Relaxed point defects in Ca2WO5 (P21/c)

Each is one defect in a periodic cell, named by the atoms that it adds and removes. Nearby atoms may have rearranged, and its site needn't be the most stable one. Unless it was free, the lattice is the bulk crystal's, which may come from another functional.

One interstitial Ca atom (Ca33O80W16, charge -1, atomic moments summing to 2.9 μB), loosely relaxed in HSE06:
129
Lattice="-3.811 0 -10.4533 7.4351 -10.5699 0.0016 -7.4351 -10.5699 -0.0016" pbc="T T T"
O -1.937 -15.162 -10.451
W -3.87 -5.313 -10.439
O -1.993 -4.651 -10.311
O -6.999 -14.26 -9.673
O 0.488 -14.244 -9.727
O 0.469 -9.004 -9.707
O -7.032 -8.942 -9.743
O -4.16 -19.705 -9.283
O -4.165 -14.429 -9.332
O -4.233 -9.198 -9.327
Ca -1.623 -8.063 -9.175
Ca -1.76 -18.455 -9.105
Ca -1.717 -13.156 -9.094
O -4.155 -3.974 -9.102
Ca -1.715 -2.447 -9.075
O -3.483 -11.657 -8.974
O -3.456 -16.919 -8.94
O -3.559 -6.505 -8.923
O -3.544 -1.065 -8.944
O -0.319 -16.658 -8.743
O -0.267 -11.385 -8.732
O -7.671 -11.325 -8.72
O -0.097 -6.205 -8.58
Ca -5.588 -12.763 -8.531
Ca 1.812 -12.777 -8.515
Ca -5.685 -7.554 -8.542
Ca 1.816 -7.491 -8.477
Ca -1.939 -5.376 -8.014
Ca -3.737 -15.398 -7.192
Ca -3.759 -10.101 -7.213
Ca 3.622 -10.12 -7.162
O -1.775 -8.747 -7.064
O -1.766 -19.291 -6.958
O -1.75 -14.016 -6.968
Ca -4.332 -4.844 -6.98
O -1.562 -3.5 -7.038
O -5.69 -14.179 -6.79
O -5.982 -9.037 -6.78
O 1.286 -14.202 -6.724
O 1.499 -8.976 -6.729
Ca -0.332 -15.848 -6.563
Ca -7.738 -10.497 -6.574
Ca -0.301 -10.461 -6.604
O -5.548 -6.53 -6.464
O 2.201 -11.769 -6.4
O -5.205 -11.693 -6.359
O 2.219 -6.45 -6.351
Ca 0.264 -5.092 -6.239
O -2.399 -1.031 -6.055
O -2.45 -16.866 -5.962
O -2.42 -11.582 -6.008
O -2.59 -6.264 -5.997
O -3.824 -8.608 -5.267
O -3.82 -3.294 -5.291
W -1.921 -18.49 -5.196
O -0.112 -17.873 -5.173
W -1.908 -13.199 -5.222
W 1.794 -13.152 -5.199
W -5.612 -13.086 -5.205
O -7.432 -12.507 -5.238
O -0.069 -12.46 -5.21
O 3.646 -8.594 -5.192
W -5.618 -8.005 -5.243
W -1.909 -7.873 -5.247
W 1.787 -7.909 -5.197
O -0.03 -7.192 -5.221
W -1.9 -2.637 -5.242
O -3.721 -13.836 -5.132
O -1.437 -20.126 -4.452
O -1.323 -14.807 -4.485
O -1.441 -9.491 -4.476
O -1.387 -4.236 -4.437
O -6.072 -14.637 -4.188
O 1.466 -14.619 -4.055
O -6.088 -9.366 -4.069
O 1.387 -9.317 -4.039
Ca -3.568 -15.898 -3.89
Ca -3.519 -10.614 -3.923
Ca 3.897 -10.649 -3.884
O -5.297 -6.856 -3.775
Ca -3.509 -5.339 -3.843
O 2.075 -12.086 -3.684
O 2.13 -6.833 -3.671
O -5.234 -12.142 -3.644
O -2.133 -17.676 -3.462
O -2.072 -12.362 -3.482
O -2.026 -7.005 -3.423
O -2.071 -1.749 -3.439
Ca 0.024 -16.285 -3.305
Ca -7.533 -11.017 -3.261
Ca -0.06 -10.975 -3.296
Ca -0.063 -5.724 -3.225
Ca 1.789 -13.644 -1.955
Ca -5.59 -8.34 -1.982
Ca 1.837 -8.346 -1.964
Ca -5.602 -13.667 -1.934
O -3.633 -14.977 -1.812
O -3.542 -9.774 -1.773
O -3.561 -4.454 -1.753
O 3.889 -9.772 -1.748
O -0.356 -20.065 -1.514
O -0.287 -14.796 -1.55
O -0.317 -9.48 -1.533
O -0.339 -4.192 -1.451
Ca -2.085 -18.559 -1.36
Ca -2.061 -13.318 -1.412
Ca -2.079 -7.965 -1.403
Ca -2.116 -2.707 -1.422
O 0.438 -17.285 -1.189
O 0.319 -12.003 -1.221
O 0.405 -1.409 -1.164
O 0.404 -6.697 -1.139
O 3.168 -12.215 -0.758
O -4.218 -6.89 -0.808
O -4.286 -12.189 -0.716
O 3.194 -6.931 -0.707
O -1.821 -16.555 -0.055
O -1.854 -11.271 -0.062
O 5.591 -11.289 -0.052
W -0.041 -15.885 -0.017
W -3.694 -15.849 -0.034
W 3.662 -15.835 -0.011
W -3.605 -10.597 -0.041
W 0.1 -10.558 -0.041
W 3.836 -10.637 -0.037
W -7.32 -10.528 -0.018
O -5.55 -9.883 -0.023
O 1.89 -9.93 -0.04
O -1.88 -5.968 -0.011

One W vacancy (Ca32O80W15, charge -6), loosely relaxed in r2SCAN:
127
Lattice="-3.811 0 -10.4533 7.4351 -10.5699 0.0016 -7.4351 -10.5699 -0.0016" pbc="T T T"
O -5.661 -16.598 -10.413
O -5.601 -11.26 -10.364
O 1.704 -11.234 -10.436
W -3.937 -10.634 -10.429
W -0.106 -5.306 -10.443
O -1.938 -4.633 -10.443
O -6.917 -14.335 -9.652
O 0.46 -14.161 -9.74
O 0.448 -8.939 -9.685
O -6.937 -8.593 -9.578
O -4.253 -19.721 -9.269
Ca -8.888 -12.831 -9.284
O -4.243 -3.861 -9.301
O -4.172 -14.445 -9.243
O -3.977 -9.117 -9.244
Ca -8.931 -8.001 -9.198
Ca -1.72 -13.147 -9.124
Ca -1.757 -7.932 -9.143
O -3.431 -16.943 -8.948
O -3.404 -11.65 -8.893
O -3.45 -6.33 -8.914
O -3.505 -1.069 -8.943
O -0.377 -16.503 -8.727
O -0.275 -11.388 -8.671
O -0.266 -6.168 -8.677
Ca 1.818 -12.706 -8.55
Ca -5.638 -12.713 -8.464
Ca -5.5 -7.523 -8.546
Ca 1.817 -7.495 -8.524
O -7.511 -11.762 -8.095
Ca -3.772 -15.428 -7.204
Ca -3.694 -10.127 -7.205
Ca 3.664 -10.128 -7.217
Ca -3.803 -4.819 -7.21
O -1.735 -14.062 -6.988
O -1.691 -8.716 -6.966
O -1.793 -3.479 -6.96
O -1.724 -19.282 -6.935
O 1.463 -14.233 -6.771
O -5.75 -8.99 -6.776
O 1.52 -9.003 -6.754
O -5.986 -14.292 -6.698
Ca -0.22 -15.808 -6.578
Ca -0.236 -10.495 -6.569
Ca -0.307 -5.246 -6.611
Ca -7.564 -10.44 -6.539
O 2.218 -11.761 -6.377
O 2.184 -6.484 -6.394
O -5.38 -6.406 -6.439
O -5.052 -11.81 -6.263
O -2.338 -11.61 -6.057
O -2.463 -6.301 -5.99
O -2.514 -16.854 -5.933
O -2.476 -1.009 -5.932
O -0.1 -17.806 -5.257
W -5.704 -7.88 -5.259
W -1.808 -2.619 -5.28
W -1.996 -18.507 -5.217
O -3.711 -13.903 -5.198
W -5.54 -13.259 -5.198
W -1.814 -13.201 -5.239
W 1.902 -13.235 -5.228
O -7.474 -12.553 -5.243
O -0.02 -12.524 -5.231
O -3.772 -8.586 -5.214
O 3.645 -8.615 -5.222
W -2.001 -7.95 -5.175
W 1.723 -7.904 -5.226
O -0.056 -7.224 -5.234
O -3.754 -3.345 -5.222
O -1.296 -14.854 -4.523
O -1.334 -9.56 -4.523
O -1.347 -4.268 -4.465
O -1.472 -20.099 -4.399
O -6.193 -9.329 -4.194
O 1.441 -14.655 -4.061
O 1.407 -9.377 -4.077
O -5.865 -14.732 -4.016
Ca -3.59 -15.901 -3.877
Ca -3.681 -10.699 -3.918
Ca 3.861 -10.643 -3.884
O -5.259 -6.847 -3.759
Ca -3.503 -5.323 -3.844
O -5.496 -12.149 -3.681
O 2.105 -12.136 -3.7
O 2.162 -6.905 -3.684
O -2.075 -17.647 -3.467
O -2.086 -12.427 -3.52
O -2.017 -7.089 -3.496
O -2.12 -1.853 -3.49
Ca -0.038 -16.28 -3.251
Ca -7.551 -11.011 -3.253
Ca -0.039 -11.01 -3.237
Ca -0.007 -5.75 -3.247
O -3.734 -9.377 -2.362
Ca -5.607 -8.425 -1.994
Ca -5.746 -13.615 -1.909
Ca 1.808 -13.644 -1.93
Ca 1.807 -8.432 -1.904
O 3.899 -9.751 -1.782
O -3.544 -4.4 -1.778
O -3.431 -15.205 -1.728
O -0.405 -20.059 -1.562
O -0.377 -14.765 -1.508
O -0.305 -9.499 -1.512
O -0.361 -4.239 -1.542
Ca -2.091 -18.562 -1.331
Ca -2.316 -13.136 -1.258
Ca -2.053 -2.637 -1.312
O 0.361 -17.264 -1.213
O 0.443 -11.987 -1.187
Ca -2.359 -8.31 -1.173
O 0.433 -6.708 -1.155
O 0.165 -1.451 -1.212
O -4.309 -12.545 -0.879
O 3.176 -12.199 -0.769
O -4.329 -6.803 -0.804
O 3.165 -6.977 -0.714
O -5.646 -9.878 -0.094
W -0.001 -15.855 -0.001
W 3.727 -15.831 -0.011
O 1.851 -15.109 -0.042
W 3.718 -10.569 0
W -7.31 -10.505 -0.027
O 1.919 -9.905 -0.018
O -1.874 -5.936 -0.013
W -0.002 -5.285 -0.001

One W vacancy (Ca32O80W15, charge -4), loosely relaxed in r2SCAN:
127
Lattice="-3.811 0 -10.4533 7.4351 -10.5699 0.0016 -7.4351 -10.5699 -0.0016" pbc="T T T"
O -5.486 -11.379 -10.379
O -1.868 -9.842 -10.444
O -9.514 -9.631 -10.446
O -5.608 -5.873 -10.42
W -3.702 -5.215 -10.441
Ca -7.412 -10.346 -10.181
O -6.946 -14.118 -9.86
O 0.496 -14.151 -9.775
O 0.436 -8.856 -9.715
O -4.338 -19.662 -9.271
O -4.163 -14.387 -9.297
O -4.14 -9.158 -9.303
O -4.079 -3.774 -9.223
Ca -1.617 -13.148 -9.142
Ca -1.745 -7.837 -9.148
Ca -1.736 -18.317 -9.025
O -3.25 -11.615 -8.973
Ca -1.8 -2.546 -8.982
O -3.561 -16.878 -8.945
O -3.466 -6.308 -8.909
O -3.501 -0.979 -8.917
O -0.34 -16.445 -8.711
O -0.199 -11.348 -8.706
O -7.309 -8.802 -8.676
O -0.281 -5.984 -8.746
Ca 1.842 -12.711 -8.552
Ca -5.588 -7.534 -8.587
Ca -5.674 -12.766 -8.497
Ca 1.779 -7.407 -8.51
O -7.655 -11.728 -8.43
Ca -3.635 -10.141 -7.278
Ca -3.752 -15.391 -7.202
Ca 3.575 -10.079 -7.172
Ca -3.834 -4.857 -7.168
O -1.694 -14.058 -7.008
O -1.71 -8.696 -7.004
O -1.967 -19.269 -6.91
Ca -7.621 -10.213 -6.889
O -1.799 -3.496 -6.938
O -6.015 -14.308 -6.75
O 1.509 -14.245 -6.789
O 1.513 -8.935 -6.758
O -5.599 -9.032 -6.668
Ca -0.181 -15.815 -6.552
Ca -0.221 -10.455 -6.592
Ca -0.343 -5.243 -6.557
O -5.205 -17.015 -6.369
O -5.048 -11.837 -6.379
O 2.173 -11.751 -6.408
O -5.385 -6.438 -6.437
O -2.358 -11.608 -6.062
O -2.435 -16.822 -5.965
O -2.466 -6.31 -6.016
O -2.524 -1.015 -5.939
O -0.078 -17.856 -5.258
W -5.54 -13.259 -5.269
W -1.767 -13.207 -5.28
W 1.93 -13.229 -5.25
O -7.473 -12.517 -5.34
O -0.005 -12.523 -5.282
W -1.787 -2.569 -5.252
W -2.004 -18.482 -5.187
O -3.716 -13.892 -5.235
W -5.664 -7.885 -5.216
W -1.971 -7.932 -5.162
W 1.734 -7.859 -5.205
O -0.053 -7.2 -5.249
O -3.74 -3.335 -5.203
O -3.729 -8.594 -5.076
O 3.63 -8.554 -5.101
O -1.31 -9.565 -4.553
O -1.318 -14.842 -4.505
O -1.42 -20.078 -4.436
O -1.345 -4.235 -4.45
O 1.41 -14.63 -4.087
Ca -3.609 -10.769 -4.108
O -6.112 -9.272 -4.055
O 1.428 -9.342 -4.082
O -5.91 -14.663 -4.022
Ca -3.607 -15.874 -3.89
Ca 3.889 -10.611 -3.869
Ca -3.454 -5.317 -3.861
O -5.482 -12.11 -3.782
O 2.144 -12.12 -3.729
O -5.209 -6.82 -3.717
O 2.098 -6.827 -3.666
O -2.03 -12.395 -3.569
O -1.994 -7.067 -3.528
O -2.059 -1.812 -3.48
O -2.095 -17.606 -3.449
Ca -0.025 -16.291 -3.274
Ca -7.48 -10.966 -3.292
Ca 0.018 -10.988 -3.293
Ca -0.025 -5.726 -3.199
Ca 1.861 -13.625 -1.973
Ca -5.582 -13.524 -1.962
O -3.944 -10.429 -1.976
Ca -5.569 -8.368 -1.936
Ca 1.853 -8.382 -1.934
O -3.553 -14.951 -1.811
O 3.93 -9.696 -1.779
O -3.54 -4.444 -1.771
O -0.362 -20.025 -1.576
O -0.351 -14.772 -1.564
O -0.147 -9.521 -1.55
O -4.049 -11.839 -1.459
O -0.34 -4.173 -1.506
Ca -2.025 -13.148 -1.395
Ca -2.046 -18.514 -1.324
O 0.424 -12.041 -1.26
Ca -2.055 -2.627 -1.32
O 0.388 -17.26 -1.193
O 0.583 -6.612 -1.097
O 0.378 -1.373 -1.147
O 3.199 -12.136 -0.793
O 3.228 -6.83 -0.822
O -4.263 -6.901 -0.657
W -3.639 -15.791 -0.061
O 1.885 -15.124 -0.057
W 0.087 -20.998 -0.001
O -1.853 -16.475 -0.043
W 0.105 -15.77 -0.03
O 5.568 -11.189 -0.038
W -0.013 -10.607 -0.047
W 3.748 -10.516 -0.007
W -3.573 -5.31 -0.027
O 1.913 -4.488 -0.004

One W vacancy (Ca32O80W15, charge -2), loosely relaxed in r2SCAN:
127
Lattice="-3.811 0 -10.4533 7.4351 -10.5699 0.0016 -7.4351 -10.5699 -0.0016" pbc="T T T"
W -3.727 -15.833 -10.448
O -1.973 -15.09 -10.372
O -5.566 -11.506 -10.404
W -3.947 -10.735 -10.432
W -11.113 -10.534 -10.444
O -1.903 -9.93 -10.399
W -7.5 -5.326 -10.447
O -2.001 -4.6 -10.433
O -7.052 -8.704 -10.139
O -7.143 -14.102 -9.841
O 0.461 -8.881 -9.736
O 0.365 -14.263 -9.604
O -4.384 -14.475 -9.353
O -4.194 -9.205 -9.309
O -4.331 -3.905 -9.326
O -4.13 -19.689 -9.228
Ca -1.744 -18.581 -9.168
Ca -1.653 -13.092 -9.088
Ca -1.742 -7.904 -9.146
O -3.44 -16.921 -8.94
O -3.416 -11.684 -8.876
O -3.525 -6.39 -8.948
Ca -1.671 -2.405 -8.925
O -3.561 -1.094 -8.899
O -0.245 -16.787 -8.72
O -0.219 -11.347 -8.659
O -0.299 -6.034 -8.713
Ca -5.641 -7.574 -8.605
Ca 1.781 -12.724 -8.509
Ca 1.831 -7.508 -8.529
Ca -5.774 -12.721 -8.447
O -7.649 -11.664 -8.2
Ca -3.829 -15.399 -7.179
Ca 3.665 -10.159 -7.174
Ca -3.745 -10.148 -7.212
Ca -3.848 -4.864 -7.191
O -1.73 -19.302 -6.951
O -1.744 -14.037 -6.968
O -1.712 -8.739 -6.98
O -1.779 -3.505 -6.925
O -5.915 -9.011 -6.814
O 1.494 -9.001 -6.783
O -5.93 -14.266 -6.674
O 1.503 -14.278 -6.743
Ca -0.244 -15.815 -6.638
Ca -0.266 -5.214 -6.564
Ca -7.662 -10.515 -6.469
Ca -0.231 -10.515 -6.547
O -5.315 -6.507 -6.455
O 2.204 -11.779 -6.367
O 2.161 -6.488 -6.411
O -5.128 -11.761 -6.208
O -2.489 -16.862 -5.964
O -2.385 -11.592 -5.969
O -2.493 -6.311 -5.995
O -2.447 -1.045 -5.916
O -0.059 -17.825 -5.267
W -5.56 -7.967 -5.275
O -0.05 -7.246 -5.276
W -1.852 -18.47 -5.23
O -3.75 -13.91 -5.182
W -1.98 -13.255 -5.206
W 1.731 -13.197 -5.206
O -0.057 -12.542 -5.203
O -3.755 -8.613 -5.243
O 3.673 -8.618 -5.232
W 1.881 -7.966 -5.247
W -1.843 -7.899 -5.241
O -3.77 -3.358 -5.178
W -1.994 -2.696 -5.187
W -5.7 -13.178 -5.149
O -7.485 -12.56 -5.136
O -1.323 -14.842 -4.481
O -1.337 -4.299 -4.463
O -1.432 -20.099 -4.41
O -1.403 -9.535 -4.445
O -6.078 -9.391 -4.14
O 1.389 -9.388 -4.109
O -5.913 -14.688 -3.991
O 1.479 -14.665 -4.046
Ca -3.6 -15.922 -3.867
Ca -3.585 -10.632 -3.936
Ca 3.896 -10.634 -3.861
Ca -3.567 -5.358 -3.844
O 2.153 -12.145 -3.692
O -5.328 -6.879 -3.74
O 2.11 -6.901 -3.701
O -5.276 -12.184 -3.562
O -2.098 -17.655 -3.482
O -2.1 -12.414 -3.455
O -2.048 -7.066 -3.517
O -2.097 -1.876 -3.433
Ca -0.007 -16.312 -3.301
Ca -0.01 -11.039 -3.261
Ca 0.02 -5.743 -3.295
Ca -7.491 -11.038 -3.214
O -3.642 -9.318 -2.023
Ca -5.743 -8.354 -1.954
Ca -5.668 -13.746 -1.915
Ca 1.898 -13.653 -1.934
Ca 1.805 -8.44 -1.924
O -3.561 -14.987 -1.771
O 3.868 -9.733 -1.77
O -3.517 -4.455 -1.715
O -0.205 -14.821 -1.586
O -0.328 -4.246 -1.561
O -0.407 -20.117 -1.534
O -0.236 -9.596 -1.529
Ca -2.07 -18.555 -1.354
Ca -1.833 -8 -1.44
Ca -1.861 -13.35 -1.315
Ca -2.032 -2.682 -1.258
O 0.169 -17.331 -1.173
O 0.431 -12.087 -1.208
O 0.31 -6.764 -1.194
O 0.422 -1.496 -1.133
O 3.115 -6.845 -0.791
O -4.539 -6.75 -0.76
O 3.224 -12.204 -0.734
O -3.142 -9.76 -0.65
O -5.635 -9.898 -0.105
O -1.906 -5.997 -0.065
O -1.911 -16.489 -0.002
W -3.684 -15.848 -0.008
O 5.553 -11.233 -0.011
W 3.727 -10.55 -0.001
W 0.032 -5.279 -0.009

One W vacancy (Ca32O80W15, atomic moments summing to 1.7 μB), loosely relaxed in r2SCAN:
127
Lattice="-3.811 0 -10.4533 7.4351 -10.5699 0.0016 -7.4351 -10.5699 -0.0016" pbc="T T T"
O -5.721 -16.583 -10.437
W -3.932 -15.974 -10.44
W -0.192 -15.825 -10.447
O -1.99 -15.246 -10.387
O -5.668 -11.203 -10.42
W -7.626 -10.456 -10.406
W -0.188 -5.248 -10.445
O -1.941 -4.542 -10.449
O -9.24 -9.67 -10.289
O 0.434 -14.21 -9.759
O -6.98 -14.238 -9.68
O 0.53 -8.997 -9.75
O -6.835 -8.902 -9.681
O -4.217 -14.541 -9.267
O -4.08 -9.101 -9.251
O -4.087 -3.722 -9.273
O 3.299 -9.932 -9.176
Ca -1.746 -13.123 -9.111
Ca -1.778 -7.942 -9.148
Ca -1.75 -2.483 -9.127
Ca -1.564 -18.388 -9.006
O -3.471 -6.273 -8.959
O -3.526 -17.105 -8.941
O -3.503 -11.667 -8.926
O 3.698 -11.196 -8.913
O -0.175 -16.616 -8.676
O -7.693 -11.37 -8.664
O -0.266 -11.381 -8.7
O -0.301 -6.129 -8.722
Ca 1.769 -12.712 -8.572
Ca -5.629 -12.751 -8.524
Ca -5.534 -7.469 -8.5
Ca 1.704 -7.505 -8.482
Ca -3.775 -15.478 -7.186
Ca -3.778 -10.142 -7.186
Ca -3.781 -4.816 -7.196
O -1.712 -14.044 -6.973
Ca 3.668 -10.066 -6.964
O -1.7 -8.717 -6.971
O -1.74 -3.47 -7.028
O -1.704 -19.297 -6.907
O -5.949 -14.298 -6.769
O 1.491 -14.245 -6.8
O -5.901 -8.972 -6.756
O 1.547 -8.989 -6.738
Ca -7.641 -10.491 -6.596
Ca -0.235 -10.486 -6.582
Ca -0.271 -5.247 -6.601
Ca -0.196 -15.785 -6.523
O -5.225 -11.783 -6.385
O 2.225 -11.773 -6.38
O -5.233 -6.455 -6.35
O 2.152 -6.479 -6.412
O -2.433 -11.592 -5.981
O -2.446 -6.308 -5.998
O -2.393 -1.026 -6.036
O -2.434 -16.862 -5.948
O -3.726 -13.91 -5.252
W -5.514 -13.271 -5.264
O -7.467 -12.579 -5.32
O -0.03 -12.522 -5.258
O -3.737 -3.324 -5.253
W -1.823 -2.646 -5.285
W -1.975 -18.496 -5.165
O -0.059 -17.818 -5.202
W -1.809 -13.193 -5.242
W 1.892 -13.241 -5.247
O -3.767 -8.618 -5.199
W -5.689 -7.903 -5.208
W -1.988 -7.948 -5.215
W 1.718 -7.872 -5.191
O -0.069 -7.23 -5.206
O 3.67 -8.567 -5.132
O -1.347 -14.833 -4.46
O -1.364 -9.55 -4.479
O -1.359 -4.282 -4.51
O -1.403 -20.113 -4.41
O 1.439 -14.689 -4.105
O -6.019 -9.372 -4.075
O 1.424 -9.355 -4.067
O -5.946 -14.664 -4.046
Ca -3.528 -15.886 -3.853
Ca -3.567 -10.654 -3.874
Ca 3.842 -10.655 -3.851
Ca -3.605 -5.358 -3.935
O -5.344 -12.156 -3.717
O 2.096 -12.17 -3.699
O -5.289 -6.899 -3.653
O 2.153 -6.842 -3.688
O -2.1 -12.424 -3.486
Ca -7.463 -11.08 -3.485
O -2.086 -7.098 -3.486
O -2.098 -1.853 -3.542
O -2.061 -17.663 -3.43
Ca -0.006 -16.327 -3.262
Ca -0.025 -10.995 -3.269
Ca -0.013 -5.664 -3.272
Ca 1.714 -13.668 -1.953
Ca -5.532 -13.634 -1.967
Ca -5.582 -8.434 -1.883
Ca 1.82 -8.383 -1.929
O -3.54 -9.761 -1.754
O 3.883 -9.768 -1.788
O -3.641 -4.53 -1.785
O -3.515 -15.008 -1.734
O -0.318 -14.867 -1.498
O -7.493 -9.983 -1.527
O -0.317 -9.462 -1.528
O -0.267 -4.035 -1.514
Ca -2.25 -2.771 -1.44
Ca -2.105 -18.619 -1.327
Ca -2.041 -13.207 -1.304
O -7.107 -11.248 -1.27
Ca -2.084 -7.995 -1.339
O 0.269 -17.432 -1.189
O 0.268 -12.03 -1.203
O 0.411 -6.597 -1.189
O 3.021 -12.237 -0.771
O 3.189 -6.893 -0.78
O -4.346 -12.144 -0.702
O -4.234 -6.929 -0.702
O 5.427 -11.474 -0.168
W 3.816 -10.687 -0.05
W -0.002 -10.564 -0.003
O 1.854 -9.935 -0.04
O -1.856 -5.882 -0.048
W -0.081 -5.221 -0.013

One W vacancy (Ca32O80W15, charge +2), loosely relaxed in r2SCAN:
127
Lattice="-3.811 0 -10.4533 7.4351 -10.5699 0.0016 -7.4351 -10.5699 -0.0016" pbc="T T T"
O -1.932 -15.235 -10.415
O -1.958 -9.845 -10.384
O -5.657 -5.966 -10.438
W -7.505 -5.363 -10.406
W -3.81 -0.1 -10.347
O -9.259 -10.107 -9.966
O -7.082 -14.03 -9.922
O -8.365 -11.278 -9.901
O 0.409 -14.289 -9.685
O 0.496 -8.95 -9.704
O -4.535 -9.122 -9.489
O -4.004 -19.691 -9.273
O -4.192 -14.38 -9.325
O -4.184 -3.868 -9.256
Ca -1.845 -13.124 -9.111
Ca -1.619 -7.772 -9.108
Ca -1.844 -18.42 -8.984
O -3.643 -11.564 -9.016
Ca -1.953 -2.652 -9.042
O -3.539 -16.901 -8.903
O -3.475 -6.382 -8.937
O -3.691 -1.143 -8.792
O -0.282 -11.386 -8.726
O -0.219 -5.944 -8.732
O -0.238 -16.72 -8.627
Ca -5.732 -12.736 -8.571
O -7.88 -11.449 -8.558
Ca 1.708 -12.824 -8.459
Ca 1.86 -7.478 -8.505
Ca -5.592 -7.357 -8.432
Ca -3.802 -15.392 -7.182
Ca -3.863 -10.105 -7.238
Ca 3.625 -10.152 -7.113
Ca -3.763 -4.843 -7.149
O -1.747 -14.03 -7.007
O -1.748 -8.736 -7.046
O -1.69 -19.331 -6.914
O -1.73 -3.444 -6.914
O -5.951 -14.233 -6.822
O 1.538 -8.981 -6.783
O -5.963 -8.937 -6.783
O 1.488 -14.314 -6.728
Ca -0.243 -10.477 -6.598
Ca -0.286 -15.79 -6.525
Ca -7.678 -10.487 -6.454
Ca -0.219 -5.197 -6.537
O 2.128 -11.782 -6.363
O -5.328 -11.727 -6.393
O 2.209 -6.471 -6.406
O -5.172 -6.473 -6.309
O -2.491 -11.591 -6.05
O -2.418 -16.894 -5.978
O -2.375 -6.299 -6.043
O -2.49 -1.013 -5.887
O -3.77 -13.89 -5.257
W -5.541 -13.234 -5.265
W -1.829 -13.172 -5.272
O -0.065 -12.528 -5.269
O -3.761 -8.611 -5.255
W -1.985 -7.958 -5.278
O -0.057 -7.251 -5.262
W -1.983 -18.536 -5.184
O -0.046 -17.819 -5.198
W 1.897 -13.252 -5.214
O -7.489 -12.528 -5.199
O 3.685 -8.61 -5.185
W -5.707 -7.905 -5.192
W 1.726 -7.888 -5.238
O -3.758 -3.32 -5.192
W -1.829 -2.61 -5.176
O -1.326 -9.557 -4.567
O -1.398 -14.816 -4.48
O -1.325 -20.118 -4.404
O -1.443 -4.269 -4.408
O -5.926 -9.413 -4.066
O 1.493 -9.358 -4.09
O 1.356 -4.094 -4.145
O 1.41 -14.667 -4.045
Ca -3.568 -10.652 -4.001
Ca -3.53 -15.919 -3.93
Ca 3.864 -10.659 -3.854
Ca -3.597 -5.374 -3.916
O -5.286 -12.2 -3.675
O 2.083 -12.158 -3.67
O 2.131 -6.824 -3.724
O -5.302 -6.906 -3.634
O -2.124 -12.38 -3.541
O -2.084 -7.127 -3.538
O -2.069 -17.678 -3.449
O -2.067 -1.831 -3.407
Ca -0.018 -16.315 -3.272
Ca -0.004 -10.989 -3.34
Ca -0.054 -5.726 -3.306
Ca -7.388 -11.036 -3.22
Ca -5.646 -13.784 -2.025
Ca 1.912 -8.313 -1.993
Ca 1.771 -13.66 -1.95
O -3.368 -9.688 -1.898
Ca -5.519 -8.405 -1.887
O -3.57 -14.991 -1.825
O 3.904 -9.749 -1.726
O -0.118 -9.432 -1.663
O -3.592 -4.623 -1.72
O -0.278 -14.808 -1.552
Ca -1.964 -13.286 -1.468
O -0.341 -4.189 -1.518
O -0.172 -20.15 -1.437
Ca -1.85 -7.925 -1.412
Ca -1.959 -18.585 -1.344
Ca -2.186 -2.794 -1.346
O 0.199 -12.018 -1.18
O 0.363 -6.703 -1.2
O 0.37 -17.33 -1.132
O -6.71 -12.019 -0.969
O 3.133 -12.186 -0.75
O 3.206 -6.849 -0.763
O -2.881 -9.865 -0.555
O -1.985 -11.034 -0.493
O -4.182 -7.109 -0.535
W -3.66 -15.802 -0.051
O 5.584 -11.295 -0.065
W 0.009 -10.47 -0.104
O -1.862 -16.471 -0.045
W 0.044 -15.843 -0.001
W 3.724 -10.57 0.001
W 0.04 -5.274 -0.002
O 1.858 -4.606 -0.021
